Relaxed structures: CdBr2 on CdPSe3

In the stack, the two sheets are strained by up to about 3% to share a cell.

The stack (Br38Cd33P14Se42), relaxed in r2SCAN+rVV10:
127
Lattice="17.3135 0 0 8.6567 14.9939 0 0 0 24.2671" pbc="T T F"
Se 5.86 0.03 7.006
Se 9.41 0.775 7.005
Se 13.17 1.336 6.999
Se 16.99 2.173 7
Se 3.23 2.919 7
Se 6.989 3.478 7.006
Se 10.806 4.314 7.007
Se 14.357 5.06 7.003
Se 18.118 5.622 7.005
Se 4.623 6.456 7.006
Se 8.175 7.202 7.007
Se 11.935 7.763 7.004
Se 15.754 8.599 7.004
Se 19.304 9.344 7.003
Se 5.753 9.904 7.006
Se 9.571 10.737 7.001
Se 13.123 11.487 7.007
Se 16.883 12.046 7.004
Se 20.699 12.879 7.004
Se 24.25 13.627 7.002
Se 10.701 14.187 7.002
P 7.42 1.428 7.648
P 18.552 3.569 7.64
P 12.367 5.713 7.646
P 6.184 7.853 7.649
P 17.314 9.996 7.645
P 11.129 12.136 7.644
P 22.259 14.281 7.641
Cd 3.712 0.714 8.715
Cd 14.839 2.857 8.712
Cd 8.656 4.998 8.72
Cd 19.786 7.14 8.717
Cd 13.603 9.283 8.718
Cd 7.42 11.422 8.715
Cd 18.551 13.565 8.717
Cd 0 0 8.821
Cd 11.131 2.143 8.832
Cd 4.948 4.282 8.834
Cd 16.078 6.427 8.831
Cd 9.892 8.569 8.835
Cd 21.022 10.71 8.834
Cd 14.841 12.851 8.835
P 7.421 1.427 9.908
P 18.554 3.566 9.894
P 12.37 5.716 9.905
P 6.182 7.853 9.909
P 17.314 9.996 9.905
P 11.127 12.136 9.902
P 22.257 14.284 9.895
Se 15.163 0.691 10.52
Se 1.669 1.509 10.52
Se 5.43 2.075 10.549
Se 8.98 2.832 10.547
Se 12.804 3.668 10.544
Se 16.568 4.219 10.54
Se 20.117 4.959 10.542
Se 13.937 7.114 10.541
Se 17.752 7.945 10.545
Se 11.555 10.085 10.547
Se 18.872 11.398 10.548
Se 22.685 12.238 10.548
Se 9.127 12.786 10.526
Se 20.267 14.944 10.536
Se 6.616 5.801 10.551
Se 10.379 6.366 10.552
Se 21.502 8.507 10.551
Se 7.739 9.252 10.554
Se 15.322 10.645 10.553
Se 12.683 13.531 10.554
Se 16.507 14.369 10.553
Br 15.349 0.43 14.128
Br 8.508 1.219 14.105
Br 1.677 2.021 14.126
Br 12.15 2.789 14.111
Br 5.319 3.598 14.101
Br 15.789 4.381 14.119
Br 8.964 5.165 14.099
Br 19.439 5.966 14.11
Br 12.604 6.743 14.108
Br 5.781 7.536 14.103
Br 16.249 8.327 14.102
Br 9.428 9.113 14.098
Br 19.904 9.899 14.099
Br 13.073 10.695 14.102
Br 23.556 11.475 14.11
Br 16.714 12.271 14.098
Br 9.889 13.063 14.12
Br 20.358 13.837 14.113
Br 13.527 14.645 14.104
Cd 0.309 0.169 15.698
Cd 10.787 0.962 15.691
Cd 3.958 1.749 15.691
Cd 14.432 2.54 15.695
Cd 7.601 3.329 15.686
Cd 18.08 4.116 15.695
Cd 11.243 4.906 15.689
Cd 4.412 5.691 15.69
Cd 14.891 6.487 15.691
Cd 8.055 7.274 15.686
Cd 18.535 8.061 15.687
Cd 11.698 8.852 15.687
Cd 22.177 9.639 15.688
Cd 15.344 10.43 15.684
Cd 8.512 11.215 15.69
Cd 18.992 12.005 15.688
Cd 12.16 12.797 15.689
Cd 22.633 13.583 15.693
Cd 15.801 14.373 15.687
Br 13.067 0.696 17.272
Br 6.234 1.487 17.27
Br 16.712 2.276 17.274
Br 9.877 3.065 17.272
Br 3.045 3.854 17.273
Br 13.52 4.643 17.273
Br 6.689 5.432 17.271
Br 17.168 6.22 17.272
Br 10.332 7.009 17.27
Br 20.815 7.798 17.271
Br 13.978 8.588 17.271
Br 7.144 9.375 17.27
Br 17.624 10.166 17.268
Br 10.789 10.954 17.271
Br 21.269 11.743 17.272
Br 14.435 12.533 17.27
Br 24.913 13.32 17.274
Br 18.079 14.113 17.27
Br 11.247 14.9 17.273
